Relaxed structures: Im-3m W(100) on Fm-3m TiC(100)

1 cell of W(100) on 1 of TiC(100), with [010] along [011]; the film is strained by −3.2% and −3.2% in the plane and +2.5% along its normal. The learned potential PET-MAD placed the film on the substrate, for up to three pairs of terminations. DFT then relaxed up to 6 Å on each side of the interface, with the rest of the substrate held and the rest of the film rigid, and the same atoms of each slab alone.

The interface (C6Ti6W8), relaxed in r2SCAN+rVV10:
20
Lattice="3.0589 0 0 0 3.0589 0 0 0 38.4" pbc="T T F"
C 3.058 0 7.194
Ti 1.528 1.53 7.294
Ti 3.058 0.002 9.383
C 1.528 1.529 9.367
Ti 1.528 1.532 11.528
C 3.059 3.058 11.52
Ti 3.058 0.001 13.685
C 1.529 1.53 13.684
Ti 1.529 1.53 15.829
C 3.058 0.001 15.851
Ti 3.058 0 17.936
C 1.529 1.53 18.015
W 1.529 1.53 20.078
W 0 0 21.619
W 1.53 1.53 23.254
W 0 0 24.873
W 1.53 1.53 26.499
W 0.001 0 28.096
W 1.533 1.531 29.759
W 0.009 3.058 31.243

The strained slab of Im-3m W(100) alone (W8), relaxed in r2SCAN+rVV10:
8
Lattice="3.0589 0 0 0 3.0589 0 0 0 25.6" pbc="T T F"
W 1.534 1.531 7.263
W 0.003 0.002 8.735
W 1.533 1.531 10.369
W 0.003 0.002 11.993
W 1.532 1.531 13.614
W 0.003 0.002 15.21
W 1.535 1.532 16.873
W 0.011 0.001 18.358
